Relaxed point defects in HfSn3O8 (P2/m)

Each is one defect in a periodic cell, named by the atoms that it adds and removes. Nearby atoms may have rearranged, and its site needn't be the most stable one. Unless it was free, the lattice is the bulk crystal's, which may come from another functional.

O in place of one Hf atom (Hf5O49Sn18, charge -3, atomic moments summing to 0.9 μB), loosely relaxed in r2SCAN:
72
Lattice="-0.0073 0 9.5717 0 9.6052 0 -9.5725 0 4.7431" pbc="T T T"
Hf -0.005 3.07 0.002
Hf -0.111 6.427 0.106
O -1.023 1.792 1.02
O -0.968 4.802 0.956
O -1.107 7.741 1.049
Sn -2.401 1.611 2.374
Sn -2.418 4.81 2.387
Sn -2.448 8.011 2.415
O -6.142 3.246 3.227
O -6.198 9.594 3.249
O -6.192 6.418 3.258
O -1.521 0.003 3.377
O -1.538 3.24 3.403
O -1.554 6.383 3.423
O -3.857 1.605 3.841
O -3.836 4.824 3.899
O -3.878 8.017 3.864
Sn -4.814 0.02 4.768
Hf -0.008 0.016 4.77
Sn -4.771 3.215 4.754
Hf -0.006 3.216 4.788
Sn -4.792 6.415 4.775
Hf -0.027 6.416 4.796
O -5.741 1.638 5.654
O -0.92 1.618 5.711
O -5.728 4.814 5.688
O -5.745 8.007 5.669
O -0.934 8.019 5.71
O -0.909 4.813 5.754
O -3.395 0.018 6.218
O -8.097 3.236 6.243
O -3.338 3.199 6.235
O -8.093 6.433 6.209
O -3.346 6.426 6.248
O -8.088 0.017 6.355
Sn -7.198 1.603 7.132
Sn -7.192 4.824 7.143
Sn -2.37 1.592 7.201
Sn -2.409 4.81 7.165
Sn -2.381 8.044 7.192
Sn -7.192 8.05 7.155
O -6.168 0.025 8.098
O -1.556 0.01 8.069
O -6.248 3.216 8.077
O -1.498 3.236 8.088
O -6.239 6.423 8.064
O -1.491 6.399 8.09
O -8.643 1.63 8.629
O -3.86 1.667 8.647
O -8.677 4.832 8.572
O -3.87 4.799 8.629
O -8.637 7.992 8.641
O -3.854 7.983 8.632
Sn -4.725 0.03 9.521
Sn -4.786 6.393 9.537
Sn -4.838 3.221 9.585
O -5.789 4.833 10.438
O -5.69 8.021 10.398
O -5.739 1.595 10.465
O -8.05 3.248 10.915
O -8.071 6.408 10.956
O -8.072 9.601 10.956
O -3.41 0.009 11.073
O -3.448 3.24 11.093
O -3.475 6.376 11.109
Sn -7.075 8.018 11.821
Sn -7.177 1.616 11.932
Sn -7.227 4.811 11.985
O -8.605 7.768 13.157
O -8.549 1.851 13.278
O -8.662 4.833 13.412
O -8.841 8.93 13.899

O in place of one Hf atom (Hf5O49Sn18, charge +1, atomic moments summing to 0.8 μB), loosely relaxed in r2SCAN:
72
Lattice="-0.0073 0 9.5717 0 9.6052 0 -9.5725 0 4.7431" pbc="T T T"
O -0.908 4.776 0.897
O -0.62 1.483 1.122
O -0.979 7.831 1.065
Sn -2.357 4.779 2.333
Sn -2.466 8.004 2.434
Sn -2.463 1.562 2.468
O -6.198 3.204 3.241
O -6.192 6.401 3.236
O -6.218 0.004 3.266
O -1.466 3.154 3.295
O -1.502 6.395 3.338
O -1.503 9.594 3.352
O -3.84 4.786 3.8
O -3.893 1.59 3.889
O -3.89 8.016 3.877
Sn -4.815 3.219 4.743
Sn -4.806 6.384 4.729
Sn -4.851 -0.001 4.786
Hf -0.007 6.396 4.792
O -9.478 0.355 5.461
O -5.776 1.61 5.692
O -0.927 1.587 5.732
O -5.741 4.808 5.662
O -0.94 4.799 5.719
O -5.789 8.003 5.678
O -0.92 8.023 5.731
O -8.088 3.223 6.199
O -3.364 3.213 6.208
O -8.102 6.407 6.211
O -3.37 6.384 6.201
O -3.362 9.598 6.218
O -8.349 0.147 6.26
Sn -2.44 1.621 7.105
Sn -7.19 4.817 7.136
Sn -2.439 7.97 7.106
Sn -7.147 1.707 7.207
Sn -2.418 4.796 7.16
Sn -7.163 7.925 7.183
O -6.324 -0.001 7.994
O -1.524 3.177 8.11
O -6.216 3.26 8.099
O -6.227 6.375 8.099
O -1.52 6.404 8.072
O -1.557 9.603 8.186
O -8.638 1.615 8.605
O -3.879 1.568 8.579
O -8.673 4.804 8.578
O -3.843 4.799 8.628
O -8.668 8.006 8.557
O -3.864 8.023 8.596
Hf -9.551 0.006 9.536
Hf -9.573 3.211 9.536
Sn -4.752 3.197 9.55
Sn -4.804 9.6 9.528
Sn -4.766 6.396 9.551
O -5.723 1.595 10.424
O -5.718 8.01 10.435
O -5.661 4.79 10.48
O -8.064 3.22 10.933
O -8.057 6.393 10.924
O -8.059 9.6 10.931
O -3.32 0.009 10.998
O -3.247 3.124 10.961
O -3.338 6.4 11.021
Sn -7.17 1.592 11.911
Sn -7.145 4.807 11.898
Sn -7.172 8.014 11.919
O -8.635 1.74 13.252
O -8.625 4.809 13.334
O -8.603 7.844 13.292
Hf -9.496 3.234 14.189
Hf -9.573 6.486 14.253

O in place of one Sn atom (Hf6O49Sn17, charge +2), loosely relaxed in r2SCAN:
72
Lattice="-0.0073 0 9.5717 0 9.6052 0 -9.5725 0 4.7431" pbc="T T T"
O -0.952 1.601 0.906
O -0.953 4.823 0.901
O -0.914 8.033 0.938
Sn -2.409 1.594 2.362
Sn -2.407 4.797 2.366
Sn -2.414 8.001 2.38
O -6.229 0.008 3.273
O -6.25 3.201 3.273
O -1.446 3.191 3.293
O -6.239 6.4 3.279
O -1.463 6.397 3.305
O -1.491 9.592 3.326
O -3.824 1.604 3.828
O -3.853 4.795 3.834
O -3.865 8.014 3.857
Sn -4.798 6.402 4.749
Sn -4.802 0.023 4.771
Sn -4.804 3.194 4.754
Hf -0.038 3.262 4.799
Hf -9.548 6.417 4.769
Hf -0.1 9.499 4.845
O -5.741 1.613 5.621
O -0.89 1.595 5.65
O -5.729 4.805 5.659
O -0.932 4.79 5.693
O -0.962 7.946 5.714
O -5.771 8.016 5.662
O -3.332 3.222 6.205
O -8.201 3.318 6.17
O -3.361 6.386 6.229
O -3.318 9.6 6.208
O -8.082 6.421 6.254
O -8.249 0.188 6.497
Sn -2.437 1.623 7.111
Sn -7.136 4.725 7.149
Sn -2.408 4.81 7.175
Sn -7.087 7.942 7.235
Sn -2.456 7.977 7.153
O -7.822 1.253 7.254
O -1.483 0.003 8.033
O -1.463 3.191 8.043
O -6.206 3.253 8.14
O -6.213 6.343 8.111
O -1.457 6.423 8.088
O -6.177 9.514 8.074
O -8.673 1.452 8.34
O -3.814 1.596 8.641
O -8.626 4.786 8.601
O -8.638 8.008 8.6
O -3.853 8.002 8.639
O -3.806 4.814 8.665
Hf -0.126 0.021 9.472
Sn -4.77 3.198 9.541
Hf -9.547 6.38 9.485
Sn -4.79 0.013 9.554
Sn -4.775 6.397 9.568
O -5.716 1.6 10.475
O -5.712 4.799 10.491
O -5.726 8.003 10.478
O -8.125 0.001 10.972
O -8.11 3.181 10.956
O -3.34 3.199 11.014
O -8.117 6.411 10.996
O -3.346 6.409 11.034
O -3.332 9.595 11.002
Sn -7.181 1.599 11.925
Sn -7.187 4.799 11.92
Sn -7.177 8.007 11.942
O -8.659 1.578 13.373
O -8.655 4.822 13.361
O -8.608 8.056 13.442
Hf -9.575 3.204 14.298

O in place of one Sn atom (Hf6O49Sn17, charge -2), loosely relaxed in r2SCAN:
72
Lattice="-0.0073 0 9.5717 0 9.6052 0 -9.5725 0 4.7431" pbc="T T T"
O -0.974 1.596 0.924
O -1.019 4.825 0.879
O -1.005 7.98 0.88
Sn -2.408 1.613 2.393
Sn -2.436 4.81 2.352
Sn -2.393 7.998 2.363
O -1.507 3.215 3.314
O -6.251 6.422 3.304
O -1.492 6.4 3.306
O -6.234 9.595 3.303
O -1.516 9.603 3.324
O -6.259 3.177 3.356
O -3.866 4.779 3.846
O -3.84 7.968 3.832
O -3.913 1.593 3.883
Hf -9.539 0.005 4.78
Hf -9.523 3.196 4.806
Sn -4.812 3.199 4.819
Sn -4.788 6.375 4.765
Hf -0.039 6.403 4.81
Sn -4.766 9.532 4.757
O -0.967 1.619 5.73
O -5.717 4.801 5.691
O -0.955 4.802 5.722
O -5.718 7.959 5.659
O -0.959 8.011 5.709
O -5.749 1.455 5.775
O -8.175 3.405 6.127
O -8.202 9.394 6.123
O -8.126 6.367 6.183
O -3.35 6.398 6.237
O -3.352 9.603 6.238
O -3.39 3.192 6.275
Sn -7.252 7.992 7.079
O -6.258 1.311 7.229
Sn -2.378 1.605 7.186
Sn -7.199 4.758 7.175
Sn -2.393 4.798 7.18
Sn -2.397 8.009 7.158
O -5.996 0.007 7.808
O -1.494 3.212 8.106
O -1.49 6.416 8.084
O -6.258 6.462 8.057
O -1.508 9.594 8.11
O -6.255 3.43 8.251
O -8.701 4.85 8.604
O -8.631 8.003 8.622
O -3.85 8.023 8.647
O -8.718 1.591 8.658
O -3.814 1.63 8.674
O -3.812 4.853 8.679
Hf -9.545 0.054 9.483
Hf -9.507 3.164 9.464
Sn -4.819 3.241 9.548
Sn -4.828 6.426 9.534
Sn -4.734 0.042 9.564
Hf -0.022 6.395 9.56
O -5.772 8.068 10.41
O -5.726 1.589 10.475
O -5.666 4.858 10.586
O -8.108 0.007 11
O -8.072 3.211 10.996
O -3.392 3.191 11.049
O -8.086 6.405 10.973
O -3.399 6.432 11.041
O -3.371 0.009 11.071
Sn -7.186 1.596 11.937
Sn -7.204 8.01 11.926
Sn -7.186 4.807 11.955
O -8.707 4.824 13.311
O -8.706 7.979 13.311
O -8.671 1.596 13.353

O in place of one Sn atom (Hf6O49Sn17, charge -4), loosely relaxed in r2SCAN:
72
Lattice="-0.0073 0 9.5717 0 9.6052 0 -9.5725 0 4.7431" pbc="T T T"
O -1.126 1.688 0.784
O -1.008 4.862 0.875
O -0.959 7.984 0.931
Sn -2.442 1.627 2.33
Sn -2.41 4.814 2.366
Sn -2.415 8.033 2.385
O -1.51 0.035 3.306
O -6.248 3.223 3.303
O -1.468 3.224 3.281
O -6.257 6.426 3.335
O -1.493 6.421 3.325
O -6.244 9.595 3.291
O -3.826 1.609 3.806
O -3.849 4.788 3.845
O -3.854 8.033 3.853
Hf -9.566 0.034 4.808
Sn -4.824 0.037 4.821
Hf -9.534 3.212 4.785
Sn -4.821 3.171 4.822
Hf -9.509 6.423 4.785
Sn -4.753 6.394 4.763
Hf -0.019 6.437 4.803
O -5.684 1.603 5.649
O -0.966 1.587 5.705
O -5.692 4.824 5.685
O -0.947 4.862 5.734
O -5.635 7.956 5.712
O -0.904 8.063 5.691
O -7.849 9.228 5.876
O -8.223 3.432 6.13
O -3.313 3.237 6.242
O -8.049 6.38 6.235
O -3.299 6.418 6.233
O -3.328 9.601 6.259
O -8.809 0.458 6.634
Sn -2.389 1.615 7.17
Sn -7.159 4.689 7.188
Sn -2.373 4.827 7.194
Sn -7.049 7.943 7.233
Sn -2.342 8.028 7.16
O -1.48 0.015 8.128
O -1.445 3.229 8.054
O -6.157 3.306 8.134
O -6.19 6.326 8.123
O -1.439 6.435 8.101
O -6.235 9.457 8.17
O -8.665 4.85 8.635
O -8.639 7.966 8.562
O -3.813 1.61 8.663
O -3.762 4.837 8.704
O -3.796 7.981 8.655
O -8.614 1.725 8.785
Hf -9.447 0.097 9.353
Sn -4.82 0.005 9.508
Hf -9.564 3.203 9.523
Sn -4.817 3.211 9.529
Sn -4.762 6.407 9.574
O -5.68 1.605 10.535
O -5.681 7.981 10.538
O -5.676 4.839 10.554
O -8.084 0.01 10.967
O -8.11 3.239 11.04
O -3.396 3.243 11.031
O -8.076 6.418 10.975
O -3.364 9.596 10.997
O -3.365 6.428 11.074
Sn -7.177 1.61 11.939
Sn -7.193 8.021 11.935
Sn -7.17 4.823 11.955
O -8.689 4.853 13.325
O -8.718 7.991 13.296
O -8.657 1.598 13.372

O in place of one Sn atom (Hf6O49Sn17, charge +1, atomic moments summing to 0.9 μB), loosely relaxed in r2SCAN:
72
Lattice="-0.0073 0 9.5717 0 9.6052 0 -9.5725 0 4.7431" pbc="T T T"
O -0.964 1.611 0.884
O -0.893 4.799 0.924
O -0.909 8.02 0.926
Sn -2.425 1.596 2.35
Sn -2.401 4.79 2.358
Sn -2.4 7.999 2.376
O -6.234 0.02 3.295
O -6.257 3.2 3.29
O -1.462 3.184 3.296
O -6.25 6.399 3.286
O -1.453 6.391 3.302
O -1.503 9.596 3.332
O -3.849 1.601 3.841
O -3.843 4.814 3.826
O -3.86 7.998 3.839
Sn -4.779 3.226 4.729
Sn -4.808 6.407 4.744
Hf -0.005 3.244 4.753
Hf -9.502 6.419 4.758
Sn -4.786 9.597 4.758
Hf -0.107 9.504 4.864
O -5.829 1.63 5.59
O -0.892 1.612 5.662
O -5.729 4.805 5.651
O -0.933 4.761 5.682
O -0.979 7.94 5.727
O -5.77 8.016 5.653
O -3.352 3.206 6.207
O -3.357 6.4 6.221
O -3.329 9.598 6.211
O -8.373 3.46 6.291
O -8.066 6.423 6.265
O -8.297 0.076 6.509
Sn -2.437 1.61 7.113
Sn -2.423 4.816 7.148
Sn -7.072 4.768 7.203
Sn -7.104 7.975 7.235
Sn -2.445 7.976 7.18
O -7.862 1.182 7.275
O -1.459 0.006 8.033
O -1.482 3.198 8.029
O -6.107 9.517 8.014
O -6.208 3.219 8.072
O -6.187 6.391 8.118
O -1.443 6.405 8.094
O -8.72 1.412 8.362
O -3.797 1.592 8.643
O -8.608 4.811 8.625
O -8.636 8.01 8.643
O -3.806 4.821 8.651
O -3.828 7.998 8.661
Sn -4.788 0.014 9.548
Hf -0.105 0.022 9.508
Sn -4.803 3.197 9.493
Hf -0.05 3.198 9.47
Hf -9.554 6.382 9.506
Sn -4.763 6.398 9.589
O -5.71 1.599 10.47
O -5.708 4.801 10.483
O -5.705 8.007 10.496
O -8.128 0.004 10.992
O -8.105 3.174 10.954
O -3.348 3.205 10.998
O -8.12 6.417 11.006
O -3.31 6.401 11.021
O -3.327 9.592 11.002
Sn -7.163 1.599 11.915
Sn -7.174 4.802 11.906
Sn -7.163 8.01 11.939
O -8.665 4.812 13.332
O -8.618 1.594 13.412
O -8.597 8.061 13.443

O in place of one Sn atom (Hf6O49Sn17, charge -1, atomic moments summing to 0.9 μB), loosely relaxed in r2SCAN:
72
Lattice="-0.0073 0 9.5717 0 9.6052 0 -9.5725 0 4.7431" pbc="T T T"
O -0.974 1.595 0.926
O -1.012 4.818 0.878
O -0.998 7.985 0.887
Sn -2.384 1.613 2.415
Sn -2.416 4.818 2.353
Sn -2.382 7.998 2.372
O -1.502 3.221 3.326
O -6.235 6.419 3.292
O -1.471 6.401 3.3
O -6.231 9.601 3.321
O -1.507 9.602 3.338
O -6.248 3.185 3.354
O -3.851 4.807 3.837
O -3.835 7.967 3.837
O -3.924 1.598 3.91
Hf -9.551 0.006 4.774
Hf -9.523 3.192 4.804
Sn -4.781 3.24 4.783
Sn -4.79 6.386 4.77
Hf -0.026 6.401 4.814
Sn -4.758 9.527 4.754
O -0.961 1.612 5.731
O -5.717 4.801 5.687
O -0.95 4.806 5.721
O -5.72 7.972 5.676
O -0.95 8.005 5.708
O -5.729 1.477 5.863
O -8.161 3.364 6.132
O -8.191 9.404 6.137
O -3.355 0.004 6.233
O -8.136 6.353 6.178
O -3.356 6.4 6.24
O -3.394 3.193 6.268
O -6.476 1.295 7.113
Sn -7.265 7.961 7.07
Sn -2.402 8.014 7.148
Sn -2.376 1.605 7.18
Sn -7.209 4.742 7.151
Sn -2.394 4.799 7.173
O -6.052 0.117 7.788
O -6.257 6.429 8.041
O -1.5 3.211 8.106
O -1.511 6.421 8.091
O -1.511 9.592 8.111
O -6.207 3.339 8.192
O -8.655 4.833 8.62
O -8.608 8 8.626
O -3.895 8.049 8.615
O -8.699 1.594 8.67
O -3.83 1.622 8.659
O -3.83 4.843 8.669
Hf -9.53 0.051 9.49
Hf -9.507 3.16 9.478
Sn -4.826 6.433 9.527
Hf -0.033 6.394 9.547
Sn -4.724 0.048 9.597
Sn -4.778 3.229 9.571
O -5.782 8.073 10.4
O -5.72 1.597 10.484
O -5.706 4.838 10.522
O -8.1 0.008 11.014
O -8.072 3.207 11.005
O -8.087 6.408 10.985
O -3.397 6.434 11.031
O -3.365 0.016 11.094
O -3.384 3.188 11.075
Sn -7.186 1.599 11.946
Sn -7.203 8.011 11.936
Sn -7.19 4.809 11.954
O -8.704 4.821 13.319
O -8.698 7.981 13.328
O -8.664 1.592 13.366

O in place of one Sn atom (Hf6O49Sn17, charge -3, atomic moments summing to 0.9 μB), loosely relaxed in r2SCAN:
72
Lattice="-0.0073 0 9.5717 0 9.6052 0 -9.5725 0 4.7431" pbc="T T T"
O -1.096 1.673 0.78
O -0.997 4.876 0.884
O -0.932 8.038 0.929
Sn -2.429 1.628 2.334
Sn -2.411 4.814 2.377
Sn -2.404 8.037 2.392
O -1.461 0.035 3.282
O -6.251 3.227 3.3
O -1.46 3.223 3.276
O -6.256 6.426 3.329
O -1.477 6.426 3.316
O -6.244 9.592 3.295
O -3.814 1.61 3.808
O -3.856 4.79 3.845
O -3.848 8.032 3.86
Sn -4.811 0.039 4.804
Hf -9.541 3.24 4.775
Sn -4.832 3.167 4.814
Hf -9.517 6.432 4.791
Sn -4.768 6.394 4.761
Hf -0.012 6.426 4.799
O -5.705 1.591 5.625
O -0.973 1.595 5.719
O -5.717 4.821 5.672
O -0.948 4.856 5.726
O -5.669 7.967 5.699
O -0.924 8.043 5.699
O -7.871 9.327 5.926
O -8.233 3.405 6.139
O -3.337 3.252 6.236
O -3.322 6.405 6.232
O -8.046 6.424 6.252
O -3.335 9.601 6.251
O -8.815 0.343 6.689
Sn -2.434 1.638 7.142
Sn -2.382 8.009 7.138
Sn -7.15 4.669 7.19
Sn -2.371 4.828 7.191
Sn -6.994 7.913 7.29
O -1.494 0.017 8.081
O -1.455 3.222 8.05
O -6.163 3.291 8.145
O -6.172 6.292 8.135
O -1.438 6.448 8.102
O -6.219 9.471 8.157
O -8.658 4.845 8.627
O -8.623 7.979 8.581
O -3.807 1.605 8.667
O -3.75 4.834 8.707
O -3.796 7.98 8.653
O -8.661 1.683 8.75
Hf -9.474 0.077 9.437
Sn -4.815 0.001 9.514
Hf -0.087 0.057 9.5
Hf -9.553 3.199 9.514
Sn -4.812 3.216 9.53
Sn -4.745 6.398 9.586
O -5.67 1.601 10.533
O -5.679 7.978 10.528
O -5.666 4.837 10.562
O -8.088 0.013 10.998
O -8.108 3.227 11.034
O -3.377 3.238 11.022
O -8.083 6.424 10.986
O -3.352 9.599 11
O -3.341 6.435 11.072
Sn -7.155 1.615 11.941
Sn -7.17 4.823 11.944
Sn -7.174 8.016 11.932
O -8.68 4.872 13.336
O -8.699 8.026 13.326
O -8.653 1.599 13.377

Hf in place of one O atom (Hf7O47Sn18, charge +2), loosely relaxed in r2SCAN:
72
Lattice="-0.0073 0 9.5717 0 9.6052 0 -9.5725 0 4.7431" pbc="T T T"
O -0.873 1.598 0.929
O -0.927 4.862 0.946
O -0.925 7.948 0.941
Sn -2.303 1.597 2.359
Sn -2.406 4.831 2.391
Sn -2.399 7.971 2.384
O -1.446 3.224 3.284
O -1.446 9.576 3.287
O -6.4 0.183 3.428
O -6.413 3.024 3.412
O -6.336 6.402 3.407
O -1.51 6.401 3.364
O -3.742 1.595 3.747
O -3.908 4.783 3.796
O -3.901 8.01 3.79
Sn -4.66 0.025 4.732
Sn -4.668 3.164 4.748
Hf -0.039 3.23 4.758
Sn -4.813 6.4 4.777
Hf -0.037 9.576 4.759
Hf -7.14 1.609 5.097
O -0.929 1.6 5.715
O -5.674 4.769 5.707
O -0.91 4.814 5.718
O -5.673 8.045 5.699
O -0.911 7.993 5.719
O -8.021 3.242 5.932
O -8.02 9.57 5.931
O -8.043 6.407 6.132
O -3.289 3.214 6.224
O -3.328 6.404 6.183
O -3.299 9.595 6.223
Sn -2.414 1.6 7.133
Sn -7.164 4.823 7.119
Sn -2.403 4.836 7.14
Sn -7.165 7.994 7.115
Sn -2.406 7.973 7.14
Sn -6.772 1.601 7.772
O -1.551 0.004 8.096
O -1.551 3.197 8.1
O -6.27 6.408 8.121
O -1.465 6.405 8.08
O -6.273 3.48 8.368
O -6.276 9.329 8.372
O -3.963 1.602 8.533
O -8.703 4.798 8.49
O -8.704 8.009 8.49
O -3.822 4.854 8.638
O -3.823 7.956 8.639
O -8.584 1.6 8.72
Hf -9.54 6.404 9.503
Sn -4.674 3.273 9.598
Hf -0.188 3.29 9.561
Sn -4.818 6.404 9.589
Sn -4.675 9.538 9.598
Hf -0.18 9.518 9.554
O -5.736 1.602 10.329
O -5.589 4.8 10.674
O -5.588 8.009 10.676
O -8.09 3.272 10.93
O -8.089 9.533 10.938
O -3.226 0.009 10.977
O -3.221 3.189 10.972
O -8.039 6.403 10.951
O -3.315 6.401 11.01
Sn -7.261 1.6 11.654
Sn -7.181 4.805 11.964
Sn -7.178 7.999 11.965
O -8.708 1.599 13.332
O -8.734 4.775 13.3
O -8.728 8.028 13.301
Hf -9.535 6.402 14.257

Hf in place of one O atom (Hf7O47Sn18, charge +4), loosely relaxed in r2SCAN:
72
Lattice="-0.0073 0 9.5717 0 9.6052 0 -9.5725 0 4.7431" pbc="T T T"
O -0.975 4.705 0.807
O -0.953 8.076 0.834
O -0.802 1.601 1.035
Sn -2.4 4.782 2.302
Sn -2.388 7.968 2.304
Sn -2.279 1.563 2.75
O -6.257 3.151 3.288
O -1.468 3.267 3.333
O -6.259 6.372 3.276
O -1.495 6.367 3.263
O -1.434 9.477 3.318
O -6.234 9.589 3.295
O -3.92 4.701 3.684
O -3.877 7.994 3.73
O -3.601 1.509 4.295
Hf -9.373 3.264 4.644
Sn -4.772 6.338 4.661
Sn -4.877 3.219 4.773
Hf -0.078 6.378 4.808
Sn -4.858 9.475 4.787
O -0.941 1.556 5.535
O -5.764 4.808 5.639
O -5.723 7.896 5.68
O -0.89 8.044 5.715
O -5.634 1.545 5.756
O -0.898 4.724 5.774
O -8.046 3.191 6.106
O -3.346 6.329 6.107
O -8.189 6.379 6.129
O -8.05 9.568 6.104
O -3.377 3.298 6.181
Hf -2.569 1.535 6.548
Sn -2.621 8.08 6.949
Sn -7.203 1.574 7.094
Sn -7.22 4.834 7.089
Sn -7.217 7.923 7.09
Sn -2.426 4.82 7.162
O -6.364 3.206 8.038
O -6.247 6.372 8.047
O -1.614 6.497 8.043
O -1.614 0.298 8.121
O -1.63 2.985 8.1
O -6.385 9.552 8.064
O -4.085 1.558 8.399
O -8.681 1.588 8.491
O -8.678 4.817 8.544
O -8.662 7.915 8.536
O -3.874 4.724 8.632
O -3.916 8.05 8.616
Sn -2.422 1.617 9.465
Hf -9.463 3.232 9.487
Sn -5.011 3.236 9.495
Sn -4.772 6.387 9.483
Hf -0.149 6.4 9.507
Hf -9.429 9.514 9.468
Sn -5.005 9.526 9.515
O -5.731 1.581 10.443
O -5.693 4.818 10.496
O -5.688 7.942 10.519
O -3.24 0.203 10.879
O -3.258 2.963 10.873
O -8.096 6.379 10.931
O -3.292 6.382 10.914
O -8.052 3.17 10.959
O -8.039 9.581 10.96
Sn -7.162 1.571 11.911
Sn -7.176 4.807 11.893
Sn -7.174 7.943 11.903
O -8.648 1.586 13.317
O -8.709 4.849 13.265
O -8.684 7.94 13.289
Hf -9.405 9.52 14.215

Hf in place of one O atom (Hf7O47Sn18, charge +6), loosely relaxed in r2SCAN:
72
Lattice="-0.0073 0 9.5717 0 9.6052 0 -9.5725 0 4.7431" pbc="T T T"
O -0.863 1.601 0.977
O -0.834 4.842 0.981
O -0.833 7.967 0.982
Sn -2.355 4.855 2.334
Sn -2.354 7.949 2.333
Sn -2.384 1.599 2.364
O -1.411 6.402 3.288
O -1.612 3.202 3.394
O -6.318 6.406 3.377
O -1.614 9.604 3.395
O -6.3 0.185 3.468
O -6.301 3.022 3.467
O -3.858 4.966 3.711
O -3.857 7.839 3.711
O -3.943 1.601 3.919
Sn -4.486 3.39 4.634
Sn -4.484 9.417 4.634
Hf -7.101 1.603 4.744
Hf -9.45 6.404 4.684
Sn -4.865 6.403 4.812
Hf -0.192 3.278 4.858
Hf -0.191 9.53 4.858
O -5.689 4.715 5.65
O -5.688 8.091 5.648
O -0.956 4.895 5.731
O -0.956 7.913 5.731
O -0.965 1.601 5.802
O -7.847 0.244 6.098
O -7.85 2.959 6.099
O -3.331 3.205 6.24
O -7.984 6.404 6.169
O -3.394 6.402 6.236
O -3.332 9.597 6.241
Sn -2.431 1.598 7.182
Sn -7.122 4.806 7.153
Sn -2.421 4.864 7.184
Sn -2.42 7.938 7.184
Sn -7.121 8.001 7.152
Sn -7.236 1.6 7.695
O -6.15 3.216 8.064
O -1.529 3.223 8.11
O -6.258 6.404 8.128
O -1.435 6.401 8.14
O -6.15 9.59 8.065
O -1.528 9.58 8.109
O -8.669 4.694 8.523
O -8.67 8.115 8.521
O -3.825 1.599 8.635
O -3.864 4.837 8.624
O -3.863 7.967 8.624
O -8.767 1.602 8.829
Sn -4.676 3.242 9.543
Hf -9.499 6.404 9.453
Sn -4.675 9.561 9.543
Hf -0.214 3.284 9.567
Sn -4.813 6.402 9.603
Hf -0.213 9.524 9.566
O -5.706 1.6 10.311
O -5.68 4.752 10.557
O -5.681 8.053 10.557
O -3.265 6.402 10.93
O -3.295 0.002 11.036
O -3.296 3.197 11.037
O -8.141 3.292 10.985
O -8.084 6.407 10.988
O -8.141 9.519 10.984
Sn -7.275 1.602 11.472
Sn -7.177 4.828 11.95
Sn -7.176 7.986 11.951
O -8.693 1.602 13.284
O -8.616 4.709 13.421
O -8.616 8.098 13.42

Hf in place of one O atom (Hf7O47Sn18, charge +3, atomic moments summing to 0.9 μB), loosely relaxed in r2SCAN:
72
Lattice="-0.0073 0 9.5717 0 9.6052 0 -9.5725 0 4.7431" pbc="T T T"
O -0.97 4.715 0.8
O -0.947 8.068 0.837
O -0.789 1.607 1.029
Sn -2.401 4.782 2.299
Sn -2.393 7.969 2.302
Sn -2.284 1.568 2.771
O -6.248 3.155 3.279
O -1.448 3.283 3.335
O -6.263 6.37 3.277
O -1.491 6.367 3.264
O -1.424 9.469 3.321
O -6.228 9.585 3.292
O -3.918 4.705 3.688
O -3.883 7.987 3.729
O -3.594 1.511 4.33
Sn -4.771 6.336 4.661
Sn -4.873 3.218 4.774
Hf -0.077 6.375 4.806
Sn -4.862 9.478 4.799
O -0.935 1.553 5.55
O -5.763 4.806 5.644
O -5.732 7.884 5.68
O -0.868 8.033 5.715
O -5.659 1.56 5.754
O -0.892 4.724 5.775
O -8.062 3.199 6.111
O -3.337 6.326 6.102
O -8.191 6.376 6.125
O -8.062 9.566 6.105
O -3.367 3.303 6.186
Hf -2.573 1.53 6.561
Sn -2.623 8.087 6.936
Sn -7.214 1.573 7.089
Sn -7.222 4.832 7.087
Sn -7.224 7.923 7.084
Sn -2.418 4.824 7.166
O -6.372 3.204 8.038
O -6.258 6.371 8.046
O -1.602 6.498 8.038
O -1.624 2.986 8.111
O -6.39 9.548 8.059
O -1.591 0.307 8.155
O -4.076 1.547 8.372
O -8.681 1.587 8.496
O -8.659 7.912 8.536
O -3.878 4.731 8.616
O -8.67 4.815 8.55
O -3.915 8.035 8.611
Sn -2.432 1.622 9.485
Hf -9.463 3.23 9.489
Sn -5.01 3.239 9.488
Sn -4.775 6.385 9.478
Hf -0.146 6.405 9.499
Hf -9.43 9.51 9.469
Sn -5.003 9.519 9.507
O -5.736 1.578 10.429
O -5.706 4.823 10.486
O -5.698 7.936 10.512
O -3.248 0.194 10.874
O -3.269 2.984 10.866
O -8.102 6.381 10.935
O -3.294 6.38 10.911
O -8.055 3.168 10.96
O -8.042 9.582 10.961
Sn -7.153 1.57 11.91
Sn -7.176 4.806 11.89
Sn -7.173 7.945 11.904
O -8.632 1.589 13.319
O -8.708 4.843 13.263
O -8.682 7.948 13.288
Hf -9.392 3.257 14.214
Hf -9.423 9.527 14.208
